Relaxed crystal structures

Hf2N3 (Ia-3), relaxed in r2SCAN:
{"group": "Ia-3", "cell": {"a": 10.09}, "sites": [["Hf", "8b", 0.25, 0.25, 0.25], ["Hf", "24d", 0.9669, 0, 0.25], ["N", "48e", 0.3938, 0.1543, 0.3794]]}

Hf11N15 (C2/m), relaxed in r2SCAN:
{"group": "C2/m", "cell": {"a": 17.318, "b": 3.216, "c": 13.126, "beta": 106.9}, "sites": [["Hf", "2a", 0, 0, 0], ["Hf", "4i", -0.0139, 0, 0.3137], ["Hf", "4i", 0.1907, 0, 0.0483], ["Hf", "4i", 0.204, 0, 0.7348], ["Hf", "4i", 0.3952, 0, 0.7851], ["Hf", "4i", 0.3954, 0, 0.4774], ["N", "2c", 0, 0, 0.5], ["N", "4i", 0.9786, 0, 0.8282], ["N", "4i", 0.2266, 0, 0.9087], ["N", "4i", 0.1796, 0, 0.5708], ["N", "4i", 0.2022, 0, 0.2272], ["N", "4i", 0.407, 0, 0.9653], ["N", "4i", 0.4298, 0, 0.6451], ["N", "4i", 0.3916, 0, 0.2968]]}

Hf26N35 (C2/m), relaxed in r2SCAN:
{"group": "C2/m", "cell": {"a": 17.363, "b": 3.207, "c": 30.509, "beta": 107.66}, "sites": [["Hf", "4i", 0.4953, 0, 0.2845], ["Hf", "4i", 0.6862, 0, 0.3046], ["Hf", "4i", 0.1029, 0, 0.3772], ["Hf", "4i", 0.2939, 0, 0.3983], ["Hf", "4i", 0.4843, 0, 0.4192], ["Hf", "4i", 0.8956, 0, 0.4901], ["Hf", "4i", 0.6975, 0, 0.1703], ["Hf", "4i", 0.899, 0, 0.057], ["Hf", "4i", 0.8885, 0, 0.1913], ["Hf", "4i", 0.0898, 0, 0.0773], ["Hf", "4i", 0.3043, 0, 0.2633], ["Hf", "4i", 0.5066, 0, 0.15], ["Hf", "4i", 0.7081, 0, 0.0361], ["N", "2d", 0, 0.5, 0.5], ["N", "4i", 0.3202, 0, 0.4693], ["N", "4i", 0.0689, 0, 0.4374], ["N", "4i", 0.8899, 0, 0.4119], ["N", "4i", 0.0886, 0, 0.299], ["N", "4i", 0.2911, 0, 0.185], ["N", "4i", 0.4928, 0, 0.0716], ["N", "4i", 0.2694, 0, 0.323], ["N", "4i", 0.4722, 0, 0.2104], ["N", "4i", 0.6736, 0, 0.0964], ["N", "4i", 0.5188, 0, 0.3583], ["N", "4i", 0.7205, 0, 0.2437], ["N", "4i", 0.9229, 0, 0.1307], ["N", "4i", 0.1243, 0, 0.0169], ["N", "4i", 0.6998, 0, 0.382], ["N", "4i", 0.9015, 0, 0.2691], ["N", "4i", 0.1035, 0, 0.1554], ["N", "4i", 0.3053, 0, 0.042]]}

Hf11N15 (C2/m), relaxed in r2SCAN:
{"group": "C2/m", "cell": {"a": 13.253, "b": 3.19, "c": 16.342, "beta": 99.62}, "sites": [["Hf", "2a", 0, 0, 0], ["Hf", "4i", 0.3164, 0, 0.0729], ["Hf", "4i", 0.0111, 0, 0.1968], ["Hf", "4i", 0.3252, 0, 0.2681], ["Hf", "4i", 0.6413, 0, 0.3451], ["Hf", "4i", 0.3463, 0, 0.4626], ["N", "2d", 0, 0.5, 0.5], ["N", "4i", 0.1647, 0, 0.0086], ["N", "4i", 0.494, 0, 0.0942], ["N", "4i", 0.8312, 0, 0.1749], ["N", "4i", 0.1612, 0, 0.263], ["N", "4i", 0.4906, 0, 0.2773], ["N", "4i", 0.8212, 0, 0.3636], ["N", "4i", 0.1676, 0, 0.4466]]}

Hf26N35 (C2/m), relaxed in r2SCAN:
{"group": "C2/m", "cell": {"a": 22.208, "b": 3.207, "c": 23.143, "beta": 101.2}, "sites": [["Hf", "4i", 0.208, 0, 0.0353], ["Hf", "4i", 0.0066, 0, 0.1515], ["Hf", "4i", 0.8028, 0, 0.2644], ["Hf", "4i", 0.6022, 0, 0.376], ["Hf", "4i", 0.3907, 0, 0.4871], ["Hf", "4i", 0.3991, 0, 0.0577], ["Hf", "4i", 0.1974, 0, 0.1697], ["Hf", "4i", 0.9926, 0, 0.2861], ["Hf", "4i", 0.7895, 0, 0.4], ["Hf", "4i", 0.5889, 0, 0.0778], ["Hf", "4i", 0.3859, 0, 0.1921], ["Hf", "4i", 0.1838, 0, 0.303], ["Hf", "4i", 0.9882, 0, 0.4247], ["N", "2d", 0, 0.5, 0.5], ["N", "4i", 0.2995, 0, 0.4559], ["N", "4i", 0.1011, 0, 0.0095], ["N", "4i", 0.9003, 0, 0.1248], ["N", "4i", 0.6965, 0, 0.2356], ["N", "4i", 0.4951, 0, 0.3592], ["N", "4i", 0.3006, 0, 0.0261], ["N", "4i", 0.0979, 0, 0.1388], ["N", "4i", 0.8951, 0, 0.2533], ["N", "4i", 0.6926, 0, 0.3637], ["N", "4i", 0.4973, 0, 0.0908], ["N", "4i", 0.2943, 0, 0.1999], ["N", "4i", 0.0906, 0, 0.3134], ["N", "4i", 0.8964, 0, 0.4282], ["N", "4i", 0.6948, 0, 0.102], ["N", "4i", 0.4929, 0, 0.2208], ["N", "4i", 0.2893, 0, 0.326], ["N", "4i", 0.0931, 0, 0.4416]]}

Hf26N35 (C2/m), relaxed in r2SCAN:
{"group": "C2/m", "cell": {"a": 10.593, "b": 3.203, "c": 47.338, "beta": 90.09}, "sites": [["Hf", "4i", 0.6953, 0, 0.0259], ["Hf", "4i", 0.5542, 0, 0.1405], ["Hf", "4i", 0.4129, 0, 0.2551], ["Hf", "4i", 0.2711, 0, 0.3699], ["Hf", "4i", 0.1309, 0, 0.4862], ["Hf", "4i", 0.4294, 0, 0.0573], ["Hf", "4i", 0.2882, 0, 0.1719], ["Hf", "4i", 0.1469, 0, 0.2864], ["Hf", "4i", 0.0049, 0, 0.4013], ["Hf", "4i", 0.1635, 0, 0.0886], ["Hf", "4i", 0.0223, 0, 0.2032], ["Hf", "4i", 0.881, 0, 0.3179], ["Hf", "4i", 0.738, 0, 0.4327], ["N", "2d", 0, 0.5, 0.5], ["N", "4i", 0.3226, 0, 0.0183], ["N", "4i", 0.1814, 0, 0.1329], ["N", "4i", 0.0402, 0, 0.2474], ["N", "4i", 0.8988, 0, 0.3619], ["N", "4i", 0.7591, 0, 0.4759], ["N", "4i", 0.065, 0, 0.0447], ["N", "4i", 0.9238, 0, 0.1592], ["N", "4i", 0.7825, 0, 0.2737], ["N", "4i", 0.6407, 0, 0.388], ["N", "4i", 0.7939, 0, 0.0699], ["N", "4i", 0.6527, 0, 0.1844], ["N", "4i", 0.5114, 0, 0.2989], ["N", "4i", 0.3696, 0, 0.4131], ["N", "4i", 0.5362, 0, 0.0962], ["N", "4i", 0.395, 0, 0.2108], ["N", "4i", 0.2538, 0, 0.3253], ["N", "4i", 0.1123, 0, 0.4396]]}
